Relaxed structures from a DFT study of an O vacancy near the interface of HfO2/SiO2 on Si(001)

They can include metastable forms and reference structures, such as a clean host or a free molecule. Learned potentials proposed many of the starting structures, and made any amorphous part.

A periodic cell (H4Hf33O129Si122, charge +2), relaxed in HSE06:
288
Lattice="10.8885 0 0 0 10.8885 0 1.0762 -0.3654 37.9438" pbc="T T T"
O 8.306 8.083 0.141
O 2.912 2.707 0.178
Si 4.084 3.834 0.293
Si 2.067 7.031 0.347
Si 9.482 9.261 0.251
Si 4.141 9.4 0.427
Si 1.689 1.677 0.488
Si 7.54 1.748 0.592
Si 9.238 3.507 0.598
Si 7.335 7.111 0.957
Si 0.282 8.127 1.503
Si 2.891 0.025 1.681
Si 8.529 -0.008 1.74
Si 5.715 2.759 1.664
Si 3.066 5.448 1.712
Si 8.392 5.28 1.847
Si 0.159 2.731 1.868
Si 5.592 8.263 1.884
Si 4.322 1.372 3.013
Si 9.836 6.81 3.004
Si 1.55 9.5 3.009
Si 1.597 4.151 3.074
Si 7.098 9.602 3.128
Si 9.829 1.277 3.212
Si 6.937 4.07 3.193
Si 4.343 6.761 3.178
Si 5.656 0.036 4.439
Si 2.959 2.734 4.389
Si 0.245 5.47 4.45
Si 2.922 8.171 4.411
Si 8.445 8.152 4.405
Si 8.385 2.684 4.454
Si 0.295 10.817 4.508
Si 5.675 5.448 4.567
Si 1.641 1.361 5.796
Si 7.021 1.361 5.816
Si 4.275 4.065 5.824
Si 9.761 4.077 5.784
Si 1.584 6.833 5.803
Si 7.089 6.82 5.825
Si 4.306 9.526 5.781
Si 9.776 9.491 5.82
Si 8.396 -0.015 7.131
Si 0.245 2.715 7.135
Si 2.933 5.46 7.146
Si 5.689 8.18 7.148
Si 2.979 0.009 7.171
Si 5.664 2.722 7.158
Si 8.424 5.435 7.175
Si 0.233 8.147 7.185
Si 4.341 1.368 8.534
Si 9.747 1.355 8.484
Si 1.585 4.103 8.497
Si 7.025 4.076 8.508
Si 4.317 6.801 8.498
Si 9.768 6.797 8.548
Si 1.598 9.522 8.508
Si 7.053 9.538 8.511
Si 11.083 -0.029 9.833
Si 2.98 2.777 9.838
Si 5.72 0.016 9.872
Si 8.373 2.699 9.854
Si 5.671 5.439 9.863
Si 11.124 5.433 9.887
Si 2.978 8.175 9.86
Si 8.391 8.169 9.88
Si 1.587 1.373 11.07
Si 9.706 4.08 11.192
Si 1.609 6.815 11.214
Si 7.008 6.813 11.219
Si 4.379 9.53 11.198
Si 7.05 1.352 11.286
Si 4.339 4.099 11.271
Si 9.728 9.531 11.264
Si 2.994 0.083 12.396
Si 11.081 2.649 12.42
Si 2.989 5.513 12.597
Si 8.361 5.461 12.563
Si 5.702 8.178 12.626
Si 11.132 8.168 12.57
Si 8.35 -0.046 12.69
Si 5.699 2.723 12.65
Si 1.547 4.04 13.689
Si 1.692 9.603 13.731
Si 4.301 1.309 13.926
Si 9.805 1.321 13.912
Si 9.749 6.816 13.921
Si 7.033 4.124 14.008
Si 4.273 6.919 14.038
Si 7.019 9.477 14.144
Si 2.637 2.517 15.046
Si 0.578 0.183 15.141
Si 10.955 5.18 15.05
Si 8.745 2.971 15.16
Si 3.299 8.773 15.207
Si 5.114 10.395 15.227
Si 5.872 5.766 15.295
Si 8.254 7.848 15.448
O 1.584 1.389 15.579
O 9.861 4.082 15.646
O 7.079 6.763 15.746
H 0.853 5.801 16.136
O 3.046 3.346 16.38
O 8.181 2.202 16.484
O 11.218 10.246 16.537
H 5.395 -0.068 16.627
O 5.13 5.403 16.698
O 2.51 8.656 16.671
O 8.919 8.114 16.934
Si 1.3 9.364 17.51
Si 2.581 3.402 17.925
O 6.47 3.543 17.881
Si 7.863 2.728 17.976
O 10.034 5.936 17.966
O 1.064 4.005 18.06
Si 5.311 4.644 18.099
Si 9.799 7.524 18.17
O 11.238 8.256 18.203
O 2.653 1.918 18.532
O 9.215 3.499 18.471
O 3.822 4.216 18.607
Si 10.495 4.516 18.612
O 1.968 10.271 18.672
O 7.479 1.505 18.932
O 5.937 5.566 19.277
Si 2.049 0.78 19.48
O 9.03 7.766 19.611
O 11.431 1.281 19.857
O 6.662 10.092 19.952
Si 7.522 0.567 20.224
O 10.7 4.758 20.19
O 9.108 0.276 20.468
O 2.909 0.624 20.835
Si 6.353 5.196 20.793
Si 10.385 1.054 21.035
O 7.798 4.561 21.105
Si 9.185 8.009 21.204
Hf 5.976 8.806 21.25
O 5.247 4.172 21.428
O 6.334 6.671 21.49
O 7.032 1.248 21.598
O 10.322 8.984 21.626
O 3.224 5.786 21.662
Hf 9.7 4.494 21.792
O 10.029 2.439 21.886
O 4.136 8.254 21.91
O 7.821 8.561 22.009
O 9.31 6.601 22.064
O 1.534 7.733 22.144
O 2.799 3.185 22.157
Si 3.854 4.389 22.176
O 11.064 0.319 22.318
Si 2.99 7.209 22.366
O 5.408 10.266 22.538
Hf 3.082 1.074 22.737
O 11.256 4.845 23.142
Hf 0.685 9.267 23.115
Hf 7.552 6.654 23.291
O 2.581 9.994 23.266
Hf 6.536 0.876 23.47
O 4.839 1.952 23.537
O 1.563 1.866 23.742
O 3.814 4.611 23.839
O 6.44 5.037 23.803
Hf 10.414 1.581 23.919
O 8.83 4.892 23.937
O 8.378 1.998 23.98
O 3.317 7.219 24.043
O 5.857 7.623 24.04
Hf 4.424 9.203 24.08
Hf 1.815 3.871 24.163
O 10.632 -0.235 24.725
Hf 10.403 6.068 24.7
O 11.445 7.862 24.657
O 8.701 7.457 24.771
O 6.183 10.179 24.851
Hf 7.471 3.631 24.966
Hf 5.012 5.944 24.966
O 3.655 0.384 25.07
O 10.967 3.108 25.252
O 6.523 1.703 25.488
O 1.343 5.514 25.459
Hf 4.495 2.231 25.667
O 2.671 3.067 25.922
O 5.564 4.046 25.904
Hf 2.131 7.341 26.005
O 3.667 8.81 25.997
O 6.679 6.309 26.322
O 3.738 6.057 26.51
O 8.605 9.76 26.514
O 9.775 6.038 26.601
Hf 6.824 -0.23 26.684
Hf 8.286 7.582 26.756
Hf 10.515 10.46 26.763
O 1.426 0.826 26.928
O 7.954 3.778 26.866
O 1.245 9.141 26.878
Hf 2.996 10.513 26.878
O 9.9 1.482 27.011
Hf 0.893 2.768 27.126
O 4.632 0.949 27.329
O 6.445 8.869 27.518
Hf 6.472 4.94 27.852
O 7.191 1.151 28.124
O 1.9 6.9 28.088
O 9.959 7.923 28.069
O 10.317 3.929 28.199
Hf 8.799 2.504 28.304
O 4.847 3.713 28.389
O 2.139 3.831 28.401
Hf 3.37 5.457 28.473
O 8.019 6.149 28.552
Hf 9.945 5.875 28.723
O 5.204 6.437 28.819
O 2.725 9.734 28.862
O 10.599 10.346 28.855
Hf 11.695 8.521 28.965
Hf 5.507 1.892 29.121
O 7.205 3.449 29.337
Hf 5.709 8.379 29.326
O 11.678 1.98 29.518
O 5.32 10.536 29.621
O 3.619 1.567 29.859
O 9.113 1.813 30.206
O 11.034 6.929 30.204
Hf 2.28 3.026 30.278
O 7.352 8.361 30.285
O 3.141 5.047 30.41
Hf 3.543 10.422 30.488
Hf 10.791 0.51 30.566
O 9.513 4.517 30.886
O 4.36 8.511 30.866
O 11.758 9.399 30.88
O 5.808 2.403 31.207
Hf 7.857 3.2 31.282
O 1.876 0.908 31.662
O 1.136 4.269 31.774
O 6.974 4.945 31.822
Si 7.669 8.598 31.842
O 3.479 3.227 32.133
Hf 11.133 7.949 32.099
O 9.158 8.153 32.146
Si 10.489 4.539 32.155
O 9.822 0.158 32.282
O 2.338 7.118 32.287
O 7.347 10.114 32.274
Si 4.846 2.455 32.516
Hf 2.936 5.162 32.492
O 6.519 7.669 32.636
O 3.085 9.8 32.648
O 7.803 1.822 32.702
Si 8.361 0.334 32.928
O 4.256 0.98 32.865
Si 6.519 6.014 32.89
Hf 4.01 8.02 32.891
Si 2.695 0.443 33
O 10.272 5.946 33.034
O 4.848 5.972 32.959
O 10.04 3.362 33.192
O 5.433 3.219 33.836
O 11.333 8.785 33.903
O 7.649 5.86 34.09
O 1.981 0.679 34.387
O 2.395 5.252 34.388
Si 9.239 6.032 34.408
O 8.271 0.061 34.54
Si 10.162 3.285 34.837
O 3.525 7.615 34.772
O 9.49 7.43 35.136
O 11.653 2.765 35.262
O 9.821 4.811 35.298
Si 10.913 8.235 35.345
O 3.572 2.43 35.388
O 8.933 2.425 35.392
Si 5.179 2.746 35.397
Si 2.537 6.485 35.424
Si 2.072 1.813 35.545
Si 7.887 1.199 35.612
O 6.29 1.564 35.563
O 1.098 7.123 35.788
O 5.484 3.782 36.626
O 10.793 9.267 36.609
O 2.984 5.887 36.867
O 2.002 1.085 36.983
O 8.185 0.692 37.107
H 10.778 3.662 37.246
H 5.923 9.578 37.184
O 4.164 7.882 37.899

A periodic cell (H4Hf33O129Si122, charge +1, net moment 1 μB), relaxed in HSE06:
288
Lattice="10.8885 0 0 0 10.8885 0 1.0762 -0.3654 37.9438" pbc="T T T"
O 8.293 8.078 0.08
O 2.9 2.715 0.159
Si 4.077 3.839 0.3
Si 9.439 9.227 0.258
Si 2.05 7.042 0.373
Si 1.679 1.686 0.496
Si 7.165 6.974 0.539
Si 4.145 9.38 0.461
Si 7.543 1.759 0.611
Si 9.203 3.546 0.636
Si 0.252 8.123 1.519
Si 2.883 0.027 1.68
Si 5.705 2.761 1.669
Si 3.064 5.453 1.721
Si 8.511 10.868 1.743
Si 8.325 5.377 1.79
Si 5.661 8.211 1.815
Si 0.142 2.744 1.865
Si 4.312 1.374 3.014
Si 9.807 6.781 2.991
Si 1.538 9.504 3.003
Si 1.592 4.151 3.075
Si 4.365 6.786 3.149
Si 7.063 9.579 3.1
Si 9.821 1.272 3.2
Si 6.952 4.097 3.16
Si 5.661 0.034 4.421
Si 2.955 2.736 4.388
Si 8.38 2.695 4.431
Si 0.241 5.483 4.436
Si 8.434 8.149 4.379
Si 2.927 8.174 4.391
Si 5.671 5.452 4.545
Si 0.284 10.818 4.504
Si 1.633 1.361 5.79
Si 7.016 1.37 5.798
Si 4.275 4.074 5.813
Si 9.76 4.082 5.767
Si 1.588 6.836 5.788
Si 7.083 6.824 5.809
Si 4.303 9.533 5.766
Si 9.759 9.485 5.803
Si 8.39 -0.009 7.115
Si 0.237 2.72 7.126
Si 5.662 2.728 7.146
Si 2.933 5.466 7.136
Si 5.684 8.182 7.134
Si 2.976 0.01 7.161
Si 8.42 5.438 7.16
Si 0.229 8.151 7.168
Si 4.338 1.373 8.522
Si 9.742 1.357 8.473
Si 1.583 4.108 8.485
Si 7.023 4.081 8.498
Si 4.316 6.805 8.489
Si 9.766 6.799 8.534
Si 1.593 9.524 8.498
Si 7.048 9.542 8.497
Si 11.079 -0.025 9.823
Si 8.369 2.702 9.845
Si 2.977 2.78 9.828
Si 5.717 0.019 9.862
Si 5.67 5.444 9.855
Si 11.122 5.437 9.877
Si 2.973 8.177 9.851
Si 8.388 8.174 9.867
Si 1.584 1.377 11.062
Si 9.704 4.082 11.183
Si 1.606 6.818 11.208
Si 7.007 6.818 11.21
Si 4.375 9.533 11.19
Si 7.047 1.355 11.278
Si 4.337 4.103 11.261
Si 9.725 9.534 11.255
Si 2.99 0.086 12.39
Si 11.079 2.652 12.415
Si 5.695 2.726 12.642
Si 2.987 5.515 12.591
Si 8.36 5.466 12.554
Si 5.699 8.18 12.62
Si 11.128 8.172 12.564
Si 8.348 -0.043 12.683
Si 1.545 4.041 13.688
Si 1.688 9.606 13.728
Si 4.298 1.313 13.919
Si 9.802 1.325 13.908
Si 9.747 6.819 13.916
Si 7.032 4.127 13.999
Si 4.273 6.919 14.035
Si 7.018 9.48 14.138
Si 2.635 2.518 15.043
Si 10.95 5.181 15.045
Si 0.577 0.187 15.138
Si 8.742 2.977 15.155
Si 3.298 8.775 15.201
Si 5.112 10.398 15.22
Si 5.874 5.766 15.291
Si 8.252 7.849 15.444
O 1.583 1.391 15.586
O 9.857 4.085 15.652
O 7.077 6.766 15.755
H 0.844 5.801 16.137
O 3.047 3.341 16.384
O 8.175 2.212 16.485
O 11.217 10.253 16.541
H 5.389 -0.067 16.623
O 5.143 5.392 16.7
O 2.511 8.661 16.673
O 8.917 8.113 16.937
Si 1.3 9.369 17.506
Si 2.583 3.402 17.926
O 6.467 3.531 17.918
Si 7.867 2.725 17.98
O 10.036 5.939 17.982
O 1.066 4.005 18.068
Si 5.313 4.642 18.104
Si 9.799 7.529 18.17
O 11.238 8.261 18.206
O 2.654 1.922 18.547
O 9.217 3.499 18.48
O 3.822 4.22 18.612
Si 10.497 4.516 18.617
O 1.967 10.272 18.676
O 7.501 1.492 18.934
O 5.935 5.569 19.285
Si 2.049 0.778 19.486
O 9.033 7.773 19.617
O 11.431 1.278 19.869
O 6.665 10.09 19.963
Si 7.527 0.564 20.232
O 10.703 4.752 20.198
O 9.111 0.268 20.491
O 2.908 0.621 20.844
Si 6.357 5.194 20.798
Si 10.389 1.05 21.049
O 7.801 4.556 21.111
Si 9.189 8.008 21.21
Hf 5.981 8.803 21.26
O 5.251 4.172 21.436
O 6.341 6.669 21.498
O 7.03 1.249 21.603
O 10.326 8.979 21.642
O 3.227 5.784 21.67
Hf 9.704 4.491 21.799
O 10.035 2.435 21.9
O 4.139 8.251 21.915
O 7.826 8.56 22.019
O 9.311 6.597 22.066
O 2.804 3.182 22.166
Si 3.857 4.388 22.184
O 1.539 7.731 22.154
O 11.07 0.315 22.332
Si 2.995 7.208 22.375
O 5.411 10.264 22.547
Hf 3.087 1.07 22.745
Hf 0.688 9.262 23.129
O 11.26 4.84 23.153
Hf 7.559 6.653 23.302
O 2.585 9.99 23.276
Hf 6.541 0.875 23.478
O 4.843 1.949 23.546
O 1.569 1.861 23.751
O 3.818 4.611 23.846
O 6.446 5.036 23.809
Hf 10.419 1.577 23.934
O 8.835 4.889 23.946
O 8.383 1.994 23.988
O 5.863 7.622 24.048
O 3.324 7.218 24.051
Hf 4.429 9.204 24.093
Hf 1.821 3.866 24.175
Hf 10.407 6.06 24.719
O 11.45 7.855 24.668
O 10.635 10.648 24.736
O 8.709 7.451 24.783
O 6.194 10.177 24.858
Hf 7.473 3.627 24.975
Hf 5.018 5.941 24.975
O 3.666 0.375 25.079
O 10.974 3.103 25.263
O 6.529 1.7 25.495
O 1.351 5.509 25.47
Hf 4.501 2.224 25.68
O 2.678 3.06 25.931
O 5.568 4.041 25.906
Hf 2.138 7.336 26.019
O 3.673 8.805 26.008
O 6.686 6.303 26.328
O 3.745 6.052 26.517
O 8.611 9.752 26.53
O 9.782 6.033 26.616
Hf 6.829 -0.235 26.696
Hf 8.296 7.573 26.774
Hf 10.521 10.455 26.779
O 1.434 0.819 26.931
O 7.96 3.775 26.872
O 1.25 9.135 26.888
Hf 3.001 10.506 26.893
O 9.906 1.477 27.02
Hf 0.9 2.761 27.145
O 4.643 0.94 27.336
O 6.442 8.867 27.524
Hf 6.479 4.936 27.864
O 7.201 1.148 28.132
O 1.917 6.902 28.098
O 9.964 7.914 28.088
O 10.324 3.926 28.203
Hf 8.807 2.502 28.316
O 4.857 3.707 28.391
O 2.147 3.83 28.406
Hf 3.378 5.453 28.487
O 8.021 6.149 28.56
Hf 9.946 5.866 28.758
O 5.213 6.432 28.825
O 2.734 9.736 28.872
O 10.604 10.342 28.865
Hf 11.701 8.514 28.982
Hf 5.518 1.889 29.137
O 7.217 3.45 29.345
Hf 5.711 8.377 29.337
O 11.688 1.974 29.51
O 5.331 10.539 29.632
O 3.625 1.567 29.86
O 9.13 1.824 30.215
O 11.051 6.924 30.211
Hf 2.284 3.024 30.289
O 7.358 8.361 30.285
O 3.148 5.04 30.416
Hf 3.554 10.422 30.503
Hf 10.805 0.506 30.58
O 9.526 4.548 30.859
O 4.363 8.51 30.869
O 0.875 9.398 30.888
O 5.814 2.412 31.207
Hf 7.871 3.205 31.298
O 1.877 0.908 31.663
O 1.138 4.267 31.778
O 6.981 4.949 31.814
Si 7.676 8.598 31.844
O 3.481 3.222 32.133
Si 10.49 4.56 32.144
Hf 11.142 7.954 32.128
O 9.169 8.16 32.133
O 9.821 0.162 32.283
O 2.344 7.111 32.295
O 7.351 10.111 32.273
Si 4.851 2.454 32.52
Hf 2.941 5.155 32.513
O 6.528 7.666 32.634
O 3.085 9.795 32.645
O 7.795 1.814 32.693
O 4.261 0.97 32.84
Si 8.36 0.332 32.938
Si 6.527 6.012 32.892
Hf 4.012 8.014 32.911
Si 2.697 0.439 33.005
O 4.856 5.972 32.957
O 10.282 5.962 33.025
O 10.002 3.385 33.164
O 5.434 3.218 33.834
O 11.336 8.807 33.908
O 7.66 5.856 34.08
O 1.985 0.669 34.388
O 2.417 5.244 34.399
Si 9.245 6.042 34.414
O 8.268 0.063 34.544
Si 10.152 3.289 34.823
O 3.523 7.608 34.774
O 9.488 7.454 35.108
O 11.648 2.759 35.21
O 9.841 4.818 35.282
O 3.565 2.429 35.359
O 8.914 2.436 35.354
Si 5.174 2.744 35.404
Si 2.534 6.479 35.444
Si 10.912 8.251 35.358
O 6.283 1.558 35.549
Si 2.065 1.814 35.544
Si 7.882 1.203 35.621
O 1.084 7.109 35.748
O 5.474 3.781 36.621
O 10.817 9.274 36.616
O 2.965 5.893 36.885
O 1.991 1.101 36.979
O 8.194 0.715 37.108
H 10.747 3.593 37.242
H 5.874 9.59 37.199
O 4.133 7.894 37.906

A periodic cell (H4Hf33O129Si122), relaxed in HSE06:
288
Lattice="10.8885 0 0 0 10.8885 0 1.0762 -0.3654 37.9438" pbc="T T T"
O 2.859 2.687 0.149
Si 7.214 6.92 0.177
O 8.351 8.1 0.178
Si 4.026 3.814 0.307
Si 9.483 9.257 0.255
Si 1.596 1.692 0.415
Si 1.99 7.018 0.374
Si 4.091 9.354 0.382
Si 7.502 1.751 0.573
Si 9.178 3.509 0.611
Si 0.238 8.119 1.534
Si 2.827 0.012 1.598
Si 5.663 8.103 1.592
Si 5.667 2.737 1.652
Si 3.013 5.426 1.712
Si 8.254 5.368 1.655
Si 8.484 10.866 1.706
Si 0.102 2.715 1.852
Si 9.738 6.749 2.918
Si 4.26 1.336 2.96
Si 1.529 9.498 2.981
Si 7.019 9.492 2.966
Si 1.55 4.12 3.057
Si 6.929 4.096 3.098
Si 4.367 6.776 3.06
Si 9.78 1.253 3.183
Si 5.625 -0.038 4.324
Si 8.389 8.12 4.317
Si 2.93 8.155 4.336
Si 2.921 2.702 4.355
Si 8.345 2.69 4.391
Si 0.178 5.459 4.384
Si 5.645 5.44 4.488
Si 0.255 10.797 4.476
Si 6.974 1.324 5.716
Si 9.724 4.061 5.741
Si 1.558 6.812 5.717
Si 4.283 9.507 5.729
Si 1.6 1.339 5.765
Si 4.25 4.053 5.76
Si 7.052 6.803 5.768
Si 9.721 9.454 5.752
Si 2.951 -0.015 7.125
Si 8.355 -0.032 7.063
Si 0.206 2.7 7.098
Si 5.633 2.691 7.087
Si 2.898 5.442 7.083
Si 8.386 5.418 7.128
Si 0.203 8.124 7.115
Si 5.658 8.159 7.101
Si 9.707 1.33 8.434
Si 4.282 6.779 8.448
Si 4.311 1.351 8.486
Si 6.992 4.046 8.454
Si 1.556 4.088 8.452
Si 9.743 6.777 8.497
Si 1.563 9.496 8.457
Si 7.023 9.521 8.463
Si 5.691 -0.002 9.832
Si 11.05 -0.049 9.785
Si 8.342 2.678 9.813
Si 2.95 2.759 9.797
Si 5.639 5.414 9.814
Si 11.095 5.416 9.849
Si 2.945 8.153 9.818
Si 8.365 8.152 9.835
Si 1.554 1.353 11.032
Si 4.311 4.082 11.234
Si 9.678 4.058 11.158
Si 1.581 6.796 11.182
Si 6.98 6.788 11.176
Si 4.348 9.511 11.161
Si 9.702 9.512 11.227
Si 7.022 1.334 11.252
Si 2.962 0.064 12.364
Si 11.056 2.63 12.395
Si 8.332 5.439 12.534
Si 11.106 8.152 12.54
Si 5.672 2.708 12.62
Si 2.965 5.496 12.57
Si 5.677 8.155 12.593
Si 8.328 -0.064 12.658
Si 1.526 4.021 13.669
Si 1.664 9.587 13.711
Si 4.272 1.294 13.893
Si 9.777 1.303 13.894
Si 9.725 6.797 13.892
Si 7.006 4.102 13.992
Si 4.253 6.9 14.02
Si 7.002 9.454 14.114
Si 2.619 2.505 15.034
Si 10.927 5.159 15.024
Si 0.557 0.169 15.127
Si 8.717 2.947 15.156
Si 3.278 8.763 15.186
Si 5.095 10.38 15.189
Si 5.854 5.75 15.286
Si 8.244 7.829 15.435
O 1.563 1.378 15.56
O 9.832 4.066 15.625
O 7.064 6.748 15.729
H 0.819 5.781 16.116
O 3.033 3.318 16.378
O 8.174 2.186 16.497
O 11.209 10.247 16.535
H 5.375 -0.08 16.59
O 5.129 5.398 16.702
O 2.504 8.667 16.662
O 8.912 8.085 16.925
Si 1.296 9.372 17.51
Si 2.583 3.387 17.929
O 6.479 3.546 17.882
Si 7.867 2.722 17.991
O 10.044 5.929 17.984
O 1.069 3.999 18.067
Si 5.318 4.644 18.108
Si 9.797 7.518 18.175
O 11.234 8.257 18.192
O 9.225 3.491 18.467
O 2.655 1.909 18.551
O 3.828 4.205 18.6
Si 10.502 4.508 18.634
O 1.964 10.273 18.677
O 7.472 1.519 18.97
O 5.941 5.562 19.29
Si 2.057 0.772 19.512
O 9.037 7.773 19.616
O 11.443 1.273 19.89
O 6.657 10.105 19.988
O 10.707 4.741 20.208
Si 7.528 0.573 20.264
O 9.119 0.276 20.467
Si 6.378 5.205 20.81
O 2.923 0.618 20.862
Si 10.387 1.05 21.064
O 7.819 4.555 21.099
Si 9.205 8.008 21.216
Hf 5.996 8.822 21.311
O 5.272 4.188 21.453
O 6.37 6.681 21.502
O 10.362 8.967 21.622
O 7.065 1.239 21.651
O 3.249 5.796 21.687
Hf 9.714 4.489 21.829
O 10.034 2.437 21.903
O 4.15 8.264 21.889
O 7.857 8.575 22.032
O 9.318 6.596 22.064
O 2.849 3.184 22.186
Si 3.884 4.405 22.213
O 1.559 7.738 22.171
O 11.044 0.305 22.347
Si 3.02 7.225 22.389
O 5.425 10.283 22.599
Hf 3.131 1.073 22.775
Hf 0.7 9.268 23.142
O 11.274 4.83 23.162
Hf 7.579 6.663 23.327
O 2.598 9.998 23.294
Hf 6.579 0.88 23.543
O 4.885 1.961 23.589
O 1.585 1.853 23.732
O 6.47 5.043 23.845
O 3.839 4.636 23.866
Hf 10.437 1.579 23.96
O 8.406 2.019 24.019
O 8.854 4.899 23.956
O 5.882 7.642 24.049
O 3.352 7.249 24.061
Hf 4.445 9.231 24.147
Hf 1.842 3.863 24.194
Hf 10.422 6.067 24.741
O 11.46 7.865 24.677
O 10.642 -0.234 24.754
O 8.722 7.471 24.79
O 6.217 10.191 24.924
Hf 7.5 3.643 25.037
Hf 5.043 5.954 25.006
O 3.711 0.361 25.095
O 11.004 3.091 25.278
O 6.574 1.715 25.543
O 1.373 5.519 25.467
Hf 4.535 2.22 25.725
O 2.712 3.04 25.91
O 5.584 4.044 25.949
Hf 2.155 7.349 26.027
O 3.709 8.804 26.045
O 6.692 6.312 26.349
O 3.752 6.057 26.524
O 8.612 9.809 26.536
O 9.787 6.035 26.618
Hf 6.828 -0.204 26.784
Hf 8.302 7.62 26.794
Hf 10.53 10.471 26.81
O 1.463 0.808 26.885
O 7.983 3.791 26.935
O 1.284 9.157 26.893
Hf 3.025 10.502 26.934
O 9.933 1.497 27.085
Hf 0.936 2.744 27.183
O 4.697 0.934 27.372
O 6.523 8.865 27.603
Hf 6.512 4.958 27.913
O 9.977 7.97 28.035
O 1.938 6.928 28.081
O 7.26 1.188 28.209
O 10.388 3.958 28.231
O 2.246 3.812 28.342
Hf 8.874 2.543 28.422
O 4.916 3.716 28.488
Hf 3.377 5.498 28.509
O 8.027 6.215 28.559
Hf 9.96 5.903 28.761
O 5.212 6.434 28.866
O 2.792 9.738 28.896
O 10.624 10.359 28.89
Hf 0.84 8.547 28.992
Hf 5.597 1.924 29.233
O 0.921 1.904 29.377
Hf 5.772 8.361 29.429
O 7.303 3.524 29.451
O 5.411 10.522 29.683
O 3.734 1.547 29.927
O 11.07 6.975 30.128
Hf 2.35 3.003 30.231
O 9.274 1.912 30.3
O 2.896 5.133 30.396
O 7.351 8.178 30.446
Hf 10.893 0.523 30.601
Hf 3.616 10.398 30.553
O 9.532 4.684 30.813
O 4.437 8.522 30.948
O 0.926 9.396 30.896
O 5.851 2.565 31.278
Hf 7.917 3.308 31.451
O 1.946 0.884 31.617
O 1.052 3.722 31.692
Si 10.579 4.535 32.023
Si 7.728 8.43 31.995
O 3.502 3.426 32.095
O 9.203 7.901 32.218
Hf 11.183 7.907 32.157
O 9.893 0.128 32.297
O 7.142 4.958 32.296
O 2.425 7.244 32.28
O 7.48 9.99 32.31
Si 4.821 2.638 32.544
Hf 2.505 5.221 32.475
O 7.832 1.747 32.646
O 11.258 5.858 32.636
O 3.21 9.875 32.73
Si 8.419 0.282 32.931
O 4.247 1.153 32.893
O 6.575 7.63 32.891
Si 2.737 0.509 33.011
O 4.78 6.008 33.046
Hf 4.07 7.984 33.011
O 9.786 3.668 33.169
Si 6.419 5.993 33.274
O 5.421 3.328 33.889
O 11.212 8.737 33.954
O 1.903 0.829 34.316
O 2.439 5.232 34.43
O 8.257 0.086 34.548
Si 9.973 3.48 34.824
O 7.139 5.915 34.757
O 3.406 7.65 34.856
O 11.505 2.92 35.139
O 8.79 2.511 35.301
O 9.277 7.492 35.28
O 3.479 2.544 35.368
Si 5.104 2.793 35.407
Si 10.774 8.164 35.384
O 6.195 1.573 35.536
Si 1.945 1.973 35.472
O 9.58 4.919 35.45
Si 2.442 6.472 35.459
Si 7.807 1.245 35.575
Si 8.484 6.128 35.694
O 11.827 6.997 35.754
O 10.838 9.249 36.617
O 5.444 3.79 36.657
O 1.862 1.241 36.913
O 2.856 5.868 36.91
O 8.138 0.754 37.067
H 5.769 9.573 37.096
H 10.757 3.509 37.221
O 4.068 7.863 37.883
